Relaxed structures from a DFT study of Pt on Ti's site at the coherent twin boundary through the cations on (111) in TiN (Fm-3m)

They can include metastable forms and reference structures, such as a clean host or a free molecule. Learned potentials proposed many of the starting structures, and made any amorphous part.

A guest at one site (N126PtTi125), relaxed in r2SCAN:
252
Lattice="8.9782 0 0 -4.4891 7.7754 0 0 0 34.3876" pbc="T T T"
Pt 1.496 0.864 0.6
Ti 5.985 3.456 1.141
Ti 1.496 6.048 1.115
Ti 4.445 0.869 1.187
Ti 7.526 0.869 1.187
Ti 0.018 3.415 1.187
Ti 2.975 3.415 1.187
Ti -1.523 6.084 1.187
Ti 4.516 6.084 1.187
N 5.985 1.724 2.378
N -1.493 4.322 2.378
N 1.496 4.319 2.382
N 4.486 4.322 2.378
N -0.001 6.912 2.382
N 2.994 6.912 2.382
N -0.069 1.768 2.495
N 3.061 1.768 2.495
N -2.993 6.832 2.495
Ti 0.025 0.014 3.585
Ti 2.968 0.014 3.585
Ti 1.496 2.563 3.585
Ti 4.531 2.616 3.648
Ti 7.44 2.616 3.648
Ti 5.985 5.136 3.648
Ti 0.009 5.189 3.591
Ti 2.984 5.189 3.591
Ti 1.496 7.765 3.591
N 4.489 0.86 4.848
N 7.482 0.86 4.848
N 0.003 3.458 4.848
N 2.989 3.458 4.848
N -1.493 6.049 4.848
N 1.496 6.048 4.839
N 4.486 6.049 4.848
N 1.496 0.864 4.853
N 5.985 3.456 4.887
Ti 0.003 1.726 6.073
Ti 2.989 1.726 6.073
Ti 5.985 1.742 6.065
Ti -1.509 4.313 6.065
Ti 1.496 4.327 6.062
Ti 4.501 4.313 6.065
Ti -2.993 6.915 6.073
Ti 0.006 6.908 6.062
Ti 2.987 6.908 6.062
N 2.994 -0.001 7.25
N 8.977 -0.001 7.25
N -1.492 2.589 7.258
N 1.496 2.593 7.25
N 4.485 2.589 7.258
N -2.993 5.189 7.258
N 0.001 5.184 7.251
N 2.991 5.184 7.251
N 1.496 7.774 7.251
Ti 1.496 0.864 8.545
Ti 4.49 0.862 8.543
Ti 7.481 0.862 8.543
Ti 0.002 3.458 8.543
Ti 2.991 3.458 8.543
Ti -1.494 6.048 8.543
Ti 1.496 6.048 8.549
Ti 4.487 6.048 8.543
Ti 5.985 3.456 8.554
N 0 0 9.837
N 2.993 0 9.837
N 5.985 0 9.837
N -1.495 2.591 9.838
N 1.496 2.592 9.837
N 4.487 2.591 9.838
N -2.993 5.186 9.838
N 0 5.184 9.837
N 2.993 5.184 9.837
Ti -0.001 1.728 11.021
Ti 2.994 1.728 11.021
Ti 5.985 1.727 11.023
Ti -1.496 4.32 11.023
Ti 1.496 4.32 11.024
Ti 4.489 4.32 11.023
Ti -2.993 6.91 11.021
Ti 0 6.911 11.024
Ti 2.993 6.911 11.024
N 1.496 0.864 12.24
N 4.489 0.864 12.241
N 7.482 0.864 12.241
N 0 3.455 12.241
N 2.993 3.455 12.241
N 5.985 3.456 12.24
N -1.497 6.048 12.241
N 1.496 6.048 12.24
N 4.49 6.048 12.241
Ti 0 0 13.477
Ti 2.993 0 13.477
Ti -1.497 2.592 13.477
Ti 1.496 2.592 13.477
Ti 4.489 2.592 13.477
Ti -2.993 5.183 13.477
Ti 0.001 5.184 13.477
Ti 2.992 5.184 13.477
Ti 1.496 7.774 13.477
N 0 1.728 14.688
N 2.993 1.728 14.688
N 5.985 1.728 14.688
N -1.496 4.32 14.688
N 1.496 4.319 14.689
N 4.489 4.32 14.688
N -2.993 6.912 14.688
N 0 6.912 14.689
N 2.993 6.912 14.689
Ti 1.496 0.864 15.901
Ti 4.489 0.864 15.901
Ti 7.482 0.864 15.901
Ti 0 3.456 15.901
Ti 2.993 3.456 15.901
Ti 5.985 3.456 15.902
Ti -1.496 6.047 15.901
Ti 1.496 6.048 15.902
Ti 4.489 6.047 15.901
N 0 0 17.124
N 2.993 0 17.124
N 5.985 0 17.124
N -1.496 2.592 17.124
N 1.496 2.592 17.124
N 4.489 2.592 17.124
N -2.993 5.184 17.124
N 0 5.184 17.124
N 2.993 5.184 17.124
Ti 0 1.728 18.347
Ti 2.993 1.728 18.347
Ti 5.985 1.728 18.347
Ti -1.496 4.32 18.347
Ti 1.496 4.32 18.347
Ti 4.489 4.32 18.347
Ti -2.993 6.912 18.347
Ti 0 6.911 18.347
Ti 2.992 6.911 18.347
N 1.496 0.864 19.56
N 4.489 0.864 19.56
N 7.482 0.864 19.56
N 0 3.456 19.56
N 2.993 3.456 19.56
N 5.985 3.456 19.56
N -1.496 6.047 19.56
N 1.496 6.048 19.561
N 4.489 6.047 19.56
Ti 0 0 20.772
Ti 2.992 0 20.772
Ti 5.985 0 20.772
Ti -1.497 2.592 20.773
Ti 1.496 2.591 20.772
Ti 4.489 2.592 20.773
Ti -2.993 5.183 20.773
Ti 0 5.183 20.772
Ti 2.993 5.183 20.772
N 0 1.728 22.008
N 2.993 1.728 22.008
N 5.985 1.727 22.008
N -1.496 4.32 22.008
N 1.496 4.32 22.009
N 4.489 4.32 22.008
N -2.993 6.911 22.008
N 0 6.911 22.009
N 2.993 6.911 22.009
Ti 1.496 0.864 23.224
Ti 4.489 0.865 23.225
Ti 7.482 0.865 23.225
Ti -0.001 3.455 23.225
Ti 2.993 3.455 23.225
Ti 5.985 3.456 23.225
Ti -1.497 6.047 23.225
Ti 1.496 6.048 23.227
Ti 4.49 6.047 23.225
N -0.001 0 24.412
N 2.993 0 24.412
N 5.985 -0.001 24.412
N -1.496 2.592 24.411
N 1.496 2.592 24.412
N 4.489 2.592 24.411
N -2.993 5.184 24.411
N 0.001 5.184 24.412
N 2.992 5.184 24.412
Ti 0.001 1.727 25.703
Ti 2.991 1.727 25.703
Ti 5.985 1.728 25.705
Ti -1.497 4.319 25.705
Ti 1.496 4.318 25.705
Ti 4.49 4.319 25.705
Ti -2.993 6.913 25.703
Ti -0.001 6.912 25.705
Ti 2.994 6.912 25.705
N 0 0 26.997
N 2.993 0 26.997
N 5.985 0 26.997
N -1.497 2.592 26.994
N 1.496 2.592 26.997
N 4.49 2.592 26.994
N -2.993 5.183 26.994
N 0 5.184 26.997
N 2.993 5.184 26.997
Ti 1.496 0.864 28.184
Ti 4.489 0.868 28.182
Ti 7.482 0.868 28.182
Ti -0.003 3.454 28.182
Ti 2.996 3.454 28.182
Ti 5.985 3.456 28.192
Ti -1.5 6.046 28.182
Ti 1.496 6.048 28.169
Ti 4.493 6.046 28.182
N -0.002 1.729 29.402
N 2.994 1.729 29.402
N 5.985 1.728 29.396
N -1.497 4.319 29.396
N 1.496 4.32 29.394
N 4.489 4.319 29.396
N -2.993 6.91 29.402
N 0 6.911 29.394
N 2.992 6.911 29.394
Ti 0.007 0.004 30.637
Ti 2.986 0.004 30.637
Ti 5.985 0.008 30.633
Ti 1.496 2.584 30.637
Ti 4.497 2.597 30.632
Ti 7.474 2.597 30.632
Ti -0.007 5.18 30.633
Ti 3 5.18 30.633
Ti 5.985 5.174 30.632
N 1.496 6.048 31.833
N 1.496 0.864 31.859
N 4.487 0.874 31.852
N 7.484 0.874 31.852
N -0.008 3.449 31.852
N 3 3.449 31.852
N 5.985 3.456 31.867
N -1.506 6.044 31.852
N 4.498 6.044 31.852
Ti -0.042 1.752 33.047
Ti 3.035 1.752 33.047
Ti 1.496 4.347 33.018
Ti -2.993 6.862 33.047
Ti 0.023 6.898 33.018
Ti 2.969 6.898 33.018
Ti 5.985 1.718 33.096
Ti -1.487 4.325 33.096
Ti 4.48 4.325 33.096
N 5.985 0.004 34.315
N -1.488 2.587 34.322
N 4.481 2.587 34.322
N 1.496 2.809 34.256
N -2.993 5.193 34.322
N -0.004 5.181 34.315
N 2.996 5.181 34.315
N -1.309 7.667 34.256
N 4.301 7.667 34.256

A guest at one site (N126PtTi125), relaxed in r2SCAN:
252
Lattice="8.9782 0 0 -4.4891 7.7754 0 0 0 34.3876" pbc="T T T"
Ti 1.496 0.865 1.14
Ti 4.488 0.866 1.141
Ti 7.483 0.866 1.141
Ti -0.001 3.458 1.141
Ti 2.994 3.458 1.141
Ti 5.986 3.46 1.135
Ti -1.495 6.049 1.141
Ti 1.496 6.046 1.126
Ti 4.488 6.049 1.141
N -0.001 1.729 2.358
N 2.994 1.729 2.358
N 5.986 1.73 2.354
N -1.496 4.317 2.356
N 1.496 4.32 2.358
N 4.489 4.317 2.356
N -2.993 6.911 2.358
N -0.001 6.915 2.355
N 2.994 6.915 2.355
Ti 0.008 0.005 3.581
Ti 2.985 0.005 3.581
Ti 1.496 2.582 3.575
Ti 4.493 2.587 3.578
Ti 7.478 2.587 3.578
Ti -0.003 5.191 3.571
Ti 2.996 5.191 3.571
Ti 5.986 5.174 3.566
Ti 1.496 7.771 3.567
N 1.496 0.867 4.815
N 4.486 0.865 4.807
N 7.485 0.865 4.807
N 0.003 3.46 4.802
N 2.99 3.46 4.802
N 5.986 3.451 4.806
N -1.498 6.04 4.809
N 4.491 6.04 4.809
N 1.496 6.063 4.782
Ti 0.017 1.744 6.041
Ti 2.976 1.744 6.041
Ti 5.986 1.723 6.018
Ti -1.507 4.301 6.026
Ti 1.496 4.345 6.018
Ti 4.5 4.301 6.026
Ti -2.993 6.892 5.984
Ti 0.023 6.897 6.01
Ti 2.97 6.897 6.01
N 3.065 0.005 7.197
N 8.906 0.005 7.197
N -1.484 2.579 7.229
N 4.477 2.579 7.229
N 1.496 2.683 7.174
N 0.005 5.176 7.219
N 2.988 5.176 7.219
N 5.986 5.158 7.216
N 1.496 7.77 7.222
Pt 1.496 0.222 8.524
Ti 4.547 0.858 8.524
Ti 7.424 0.858 8.524
Ti 5.986 3.433 8.524
Ti 0.038 3.456 8.524
Ti 2.955 3.456 8.524
Ti -1.428 5.949 8.524
Ti 4.421 5.949 8.524
Ti 1.496 6.033 8.524
N -1.484 2.579 9.818
N 4.477 2.579 9.818
N 0.005 5.176 9.828
N 2.988 5.176 9.828
N 5.986 5.158 9.832
N 1.496 7.77 9.825
N 3.065 0.005 9.85
N 8.906 0.005 9.85
N 1.496 2.683 9.874
Ti 0.017 1.744 11.006
Ti 2.976 1.744 11.006
Ti 5.986 1.723 11.029
Ti -1.507 4.301 11.021
Ti 1.496 4.345 11.03
Ti 4.5 4.301 11.021
Ti 0.023 6.897 11.038
Ti 2.97 6.897 11.038
Ti -2.993 6.892 11.064
N 1.496 0.867 12.233
N 4.486 0.865 12.24
N 7.485 0.865 12.24
N 0.003 3.46 12.245
N 2.99 3.46 12.245
N 5.986 3.451 12.241
N -1.498 6.04 12.239
N 4.491 6.04 12.239
N 1.496 6.063 12.265
Ti 0.008 0.005 13.466
Ti 2.985 0.005 13.466
Ti 1.496 2.582 13.472
Ti 4.493 2.587 13.47
Ti 7.478 2.587 13.47
Ti -0.003 5.191 13.477
Ti 2.996 5.191 13.477
Ti 5.986 5.174 13.481
Ti 1.496 7.771 13.48
N -0.001 1.729 14.689
N 2.994 1.729 14.689
N 5.986 1.73 14.693
N -1.496 4.317 14.692
N 1.496 4.32 14.689
N 4.489 4.317 14.692
N -2.993 6.911 14.689
N -0.001 6.915 14.693
N 2.994 6.915 14.693
Ti 1.496 0.865 15.908
Ti 4.488 0.866 15.906
Ti 7.483 0.866 15.906
Ti -0.001 3.458 15.906
Ti 2.994 3.458 15.906
Ti 5.986 3.46 15.912
Ti -1.495 6.049 15.906
Ti 1.496 6.046 15.921
Ti 4.488 6.049 15.906
N 0 0.001 17.13
N 2.993 0.001 17.13
N 5.986 0.003 17.129
N -1.496 2.592 17.129
N 1.496 2.593 17.128
N 4.489 2.592 17.129
N -2.993 5.186 17.13
N -0.002 5.184 17.13
N 2.995 5.184 17.13
Ti -0.001 1.73 18.352
Ti 2.994 1.73 18.352
Ti 5.986 1.728 18.351
Ti -1.494 4.32 18.351
Ti 1.496 4.321 18.35
Ti 4.486 4.32 18.351
Ti -2.993 6.911 18.352
Ti 0.001 6.912 18.353
Ti 2.992 6.912 18.353
N 1.496 0.864 19.567
N 4.489 0.865 19.569
N 7.482 0.865 19.569
N 0.001 3.456 19.569
N 2.992 3.456 19.569
N 5.986 3.457 19.567
N -1.497 6.049 19.568
N 1.496 6.048 19.568
N 4.49 6.049 19.568
Ti 0.001 0.002 20.783
Ti 2.992 0.002 20.783
Ti 5.986 0.002 20.782
Ti -1.497 2.593 20.782
Ti 1.496 2.592 20.781
Ti 4.49 2.593 20.782
Ti -2.993 5.185 20.783
Ti -0.001 5.185 20.782
Ti 2.993 5.185 20.782
N 0 1.73 22.018
N 2.993 1.73 22.018
N 5.986 1.729 22.018
N -1.496 4.32 22.018
N 1.496 4.321 22.019
N 4.489 4.32 22.018
N -2.993 6.913 22.017
N 0.001 6.912 22.018
N 2.992 6.912 22.018
Ti 1.496 0.864 23.235
Ti 4.489 0.865 23.236
Ti 7.482 0.865 23.236
Ti 0 3.457 23.237
Ti 2.993 3.457 23.237
Ti 5.986 3.457 23.236
Ti -1.497 6.049 23.235
Ti 1.496 6.049 23.238
Ti 4.49 6.049 23.235
N 0 0.001 24.425
N 2.993 0.001 24.425
N 5.986 0.001 24.424
N -1.497 2.593 24.424
N 1.496 2.593 24.424
N 4.489 2.593 24.424
N -2.993 5.185 24.425
N 0 5.185 24.424
N 2.993 5.185 24.424
Ti 0 1.729 25.717
Ti 2.993 1.729 25.717
Ti 5.986 1.729 25.717
Ti -1.497 4.321 25.717
Ti 1.496 4.321 25.717
Ti 4.489 4.321 25.717
Ti -2.993 6.913 25.717
Ti 0 6.913 25.717
Ti 2.993 6.913 25.717
N 0 0.001 27.01
N 2.993 0.001 27.01
N 5.986 0.001 27.01
N -1.497 2.593 27.01
N 1.496 2.593 27.011
N 4.489 2.593 27.01
N -2.993 5.185 27.01
N 0 5.185 27.011
N 2.993 5.185 27.011
Ti 1.496 0.864 28.199
Ti 4.489 0.865 28.199
Ti 7.482 0.865 28.199
Ti 0 3.457 28.198
Ti 2.993 3.457 28.198
Ti 5.986 3.457 28.199
Ti -1.497 6.049 28.199
Ti 1.496 6.049 28.197
Ti 4.49 6.049 28.199
N 0 1.73 29.417
N 2.993 1.73 29.417
N 5.986 1.729 29.417
N -1.496 4.32 29.417
N 1.496 4.321 29.416
N 4.489 4.32 29.417
N -2.993 6.913 29.417
N 0.001 6.912 29.417
N 2.992 6.912 29.417
Ti 0.001 0.002 30.652
Ti 2.992 0.002 30.652
Ti 5.986 0.002 30.653
Ti -1.497 2.593 30.653
Ti 1.496 2.592 30.653
Ti 4.49 2.593 30.653
Ti -2.993 5.185 30.652
Ti -0.001 5.185 30.653
Ti 2.993 5.185 30.653
N 1.496 0.864 31.868
N 4.489 0.865 31.866
N 7.482 0.865 31.866
N 0.001 3.456 31.866
N 2.992 3.456 31.866
N 5.986 3.457 31.868
N -1.497 6.049 31.867
N 1.496 6.048 31.867
N 4.49 6.049 31.867
Ti -0.001 1.73 33.083
Ti 2.994 1.73 33.083
Ti 5.986 1.728 33.083
Ti -1.494 4.32 33.084
Ti 1.496 4.321 33.084
Ti 4.486 4.32 33.084
Ti -2.993 6.911 33.083
Ti 0.001 6.912 33.081
Ti 2.992 6.912 33.081
N 0 0.001 34.305
N 2.993 0.001 34.305
N 5.986 0.003 34.306
N -1.496 2.592 34.306
N 1.496 2.593 34.306
N 4.489 2.592 34.306
N -2.993 5.186 34.305
N -0.002 5.184 34.304
N 2.995 5.184 34.304

A guest at one site (N126PtTi125), relaxed in r2SCAN:
252
Lattice="8.9782 0 0 -4.4891 7.7754 0 0 0 34.3876" pbc="T T T"
Ti 1.5 0.863 1.134
Ti 4.475 0.874 1.137
Ti 7.479 0.873 1.129
Ti -0.024 3.471 1.105
Ti 2.997 3.455 1.134
Ti 5.984 3.464 1.132
Ti -1.503 6.047 1.132
Ti 1.488 6.048 1.129
Ti 4.481 6.054 1.111
N -0.008 1.744 2.343
N 1.48 4.321 2.343
N 2.994 6.912 2.326
N 2.983 1.735 2.364
N 5.972 1.741 2.355
N -1.503 4.325 2.365
N 4.492 4.317 2.35
N -2.988 6.913 2.35
N -0.017 6.919 2.355
Ti 1.431 2.631 3.494
Ti 2.984 5.222 3.519
Ti 1.514 7.767 3.523
Ti 4.453 7.766 3.519
Ti 3.01 0.001 3.598
Ti 4.498 2.579 3.598
Ti 7.469 2.589 3.591
Ti -0.003 5.198 3.591
Ti 5.963 5.198 3.581
N 1.328 0.688 4.736
N 3.062 3.692 4.736
N 4.655 0.77 4.776
N 7.482 0.864 4.814
N 0.002 3.456 4.822
N 5.978 3.453 4.831
N 1.498 6.05 4.814
N 4.489 6.049 4.816
N -1.496 6.058 4.831
Pt 2.712 1.891 5.568
Ti -1.496 4.321 6.04
Ti 3.004 6.907 5.998
Ti 0.029 1.741 6.087
Ti 5.947 1.723 6.082
Ti 1.501 4.29 6.087
Ti 4.489 4.266 6.088
Ti -2.945 6.941 6.088
Ti -0.014 6.949 6.082
N 0.015 0.005 7.242
N -1.488 2.577 7.235
N 0.019 5.186 7.235
N 2.998 5.17 7.242
N 5.98 5.188 7.241
N 1.506 7.772 7.248
N 4.576 2.613 7.311
N -1.47 7.692 7.311
N 1.406 2.646 7.375
Ti 7.489 0.843 8.537
Ti 1.519 0.871 8.54
Ti 4.481 0.87 8.525
Ti 3 3.435 8.54
Ti 1.519 6.054 8.537
Ti 4.481 6.054 8.53
Ti -0.028 3.474 8.587
Ti 6.02 3.467 8.571
Ti -1.487 6.014 8.571
N 0.009 0.001 9.837
N 5.987 0.001 9.837
N 4.5 2.593 9.846
N 7.485 2.585 9.843
N -2.993 5.185 9.842
N 0.009 5.187 9.843
N 2.998 5.177 9.837
N -1.49 7.767 9.846
N 1.495 2.594 9.866
Ti 0.002 1.725 11.013
Ti 2.997 1.727 11.035
Ti 5.991 1.726 11.008
Ti 1.502 4.321 11.013
Ti 4.492 4.321 11.007
Ti -2.991 6.91 11.007
Ti 0.006 6.91 11.008
Ti 2.999 6.909 11.037
Ti -1.491 4.318 11.053
N 1.499 0.861 12.246
N 4.495 0.862 12.244
N 7.486 0.863 12.244
N 0.006 3.454 12.248
N 2.998 3.457 12.246
N 5.987 3.454 12.244
N -1.492 6.05 12.244
N 1.5 6.046 12.244
N 4.494 6.046 12.244
Ti 0.008 0.001 13.483
Ti 5.985 0.001 13.481
Ti 1.496 2.594 13.482
Ti 4.499 2.594 13.482
Ti 7.486 2.584 13.486
Ti -2.995 5.186 13.484
Ti 0.01 5.187 13.486
Ti 2.997 5.178 13.483
Ti -1.492 7.769 13.482
N 0.004 1.727 14.694
N 2.996 1.727 14.689
N 5.989 1.727 14.694
N -1.493 4.319 14.689
N 1.5 4.319 14.694
N 4.492 4.319 14.694
N -2.989 6.911 14.694
N 0.003 6.911 14.694
N 2.996 6.911 14.689
Ti 1.498 0.863 15.905
Ti 4.493 0.863 15.904
Ti 7.484 0.865 15.907
Ti 0.003 3.455 15.906
Ti 2.995 3.457 15.905
Ti 5.988 3.456 15.907
Ti -1.494 6.048 15.907
Ti 1.498 6.047 15.907
Ti 4.494 6.046 15.907
N 0.002 0 17.13
N 2.995 0.001 17.13
N 5.988 0 17.13
N -1.494 2.593 17.13
N 1.499 2.592 17.13
N 4.491 2.592 17.13
N -2.99 5.183 17.13
N 0.002 5.183 17.13
N 2.995 5.184 17.13
Ti 0.002 1.728 18.354
Ti 2.995 1.728 18.354
Ti 5.987 1.728 18.354
Ti -1.494 4.32 18.354
Ti 1.499 4.32 18.354
Ti 4.49 4.32 18.354
Ti -2.991 6.912 18.354
Ti 0.002 6.912 18.354
Ti 2.995 6.912 18.354
N 1.498 0.864 19.567
N 4.49 0.865 19.567
N 7.483 0.864 19.567
N 0.001 3.457 19.567
N 2.994 3.456 19.567
N 5.987 3.457 19.567
N -1.495 6.048 19.567
N 1.498 6.048 19.567
N 4.491 6.048 19.567
Ti 0.001 0.001 20.779
Ti 2.994 0.002 20.777
Ti 5.987 0.001 20.779
Ti -1.495 2.593 20.779
Ti 1.498 2.593 20.777
Ti 4.489 2.592 20.777
Ti -2.991 5.184 20.779
Ti 0.001 5.184 20.779
Ti 2.994 5.185 20.779
N 0.001 1.729 22.015
N 2.993 1.729 22.016
N 5.986 1.729 22.015
N -1.496 4.321 22.016
N 1.497 4.321 22.015
N 4.489 4.321 22.015
N -2.992 6.913 22.015
N 0 6.913 22.015
N 2.993 6.913 22.016
Ti 1.497 0.866 23.234
Ti 4.489 0.866 23.234
Ti 7.482 0.865 23.234
Ti 0 3.457 23.234
Ti 2.993 3.457 23.234
Ti 5.985 3.457 23.234
Ti -1.496 6.049 23.234
Ti 1.497 6.049 23.234
Ti 4.489 6.049 23.234
N -0.001 0.002 24.42
N 2.992 0.001 24.42
N 5.985 0.002 24.42
N -1.497 2.594 24.42
N 1.495 2.594 24.419
N 4.489 2.594 24.42
N -2.993 5.185 24.42
N -0.001 5.186 24.42
N 2.992 5.186 24.42
Ti -0.001 1.731 25.712
Ti 2.991 1.73 25.711
Ti 5.983 1.731 25.712
Ti -1.498 4.322 25.714
Ti 1.495 4.321 25.712
Ti 4.487 4.322 25.712
Ti -2.995 6.914 25.712
Ti -0.002 6.914 25.712
Ti 2.991 6.914 25.713
N -0.002 0.003 27.005
N 2.99 0.003 27.005
N 5.982 0.003 27.004
N 1.494 2.595 27.004
N 4.486 2.595 27.005
N 7.479 2.595 27.005
N -0.003 5.187 27.005
N 2.99 5.186 27.005
N 5.983 5.187 27.004
Ti 1.494 0.868 28.194
Ti 4.486 0.867 28.195
Ti 7.478 0.868 28.189
Ti -0.002 3.459 28.192
Ti 2.989 3.458 28.194
Ti 5.982 3.459 28.191
Ti -1.5 6.051 28.191
Ti 1.493 6.051 28.189
Ti 4.486 6.051 28.19
N -0.004 1.732 29.409
N 2.989 1.732 29.407
N 5.982 1.732 29.41
N -1.501 4.324 29.408
N 1.492 4.323 29.409
N 4.486 4.324 29.409
N -2.996 6.914 29.409
N -0.004 6.915 29.41
N 2.989 6.915 29.409
Ti -0.004 0.006 30.645
Ti 2.988 0.008 30.644
Ti 5.981 0.004 30.648
Ti 1.495 2.594 30.645
Ti 4.481 2.594 30.644
Ti 7.478 2.594 30.647
Ti -0.002 5.188 30.647
Ti 2.987 5.186 30.645
Ti 5.98 5.188 30.649
N 1.492 0.867 31.859
N 4.486 0.867 31.86
N 7.476 0.868 31.859
N -0.004 3.46 31.858
N 2.989 3.46 31.859
N 5.981 3.46 31.856
N -1.501 6.052 31.856
N 1.491 6.053 31.859
N 4.485 6.051 31.858
Ti -0.007 1.732 33.071
Ti 2.986 1.733 33.075
Ti 5.982 1.738 33.075
Ti -1.502 4.325 33.076
Ti 1.491 4.326 33.071
Ti 4.488 4.322 33.075
Ti -2.994 6.914 33.075
Ti -0.009 6.912 33.075
Ti 2.989 6.915 33.059
N -0.003 0.007 34.287
N 2.989 0.004 34.299
N 5.979 0.005 34.292
N 1.49 2.597 34.298
N 4.485 2.595 34.299
N 7.472 2.598 34.29
N -0.009 5.191 34.29
N 2.987 5.186 34.287
N 5.982 5.187 34.296
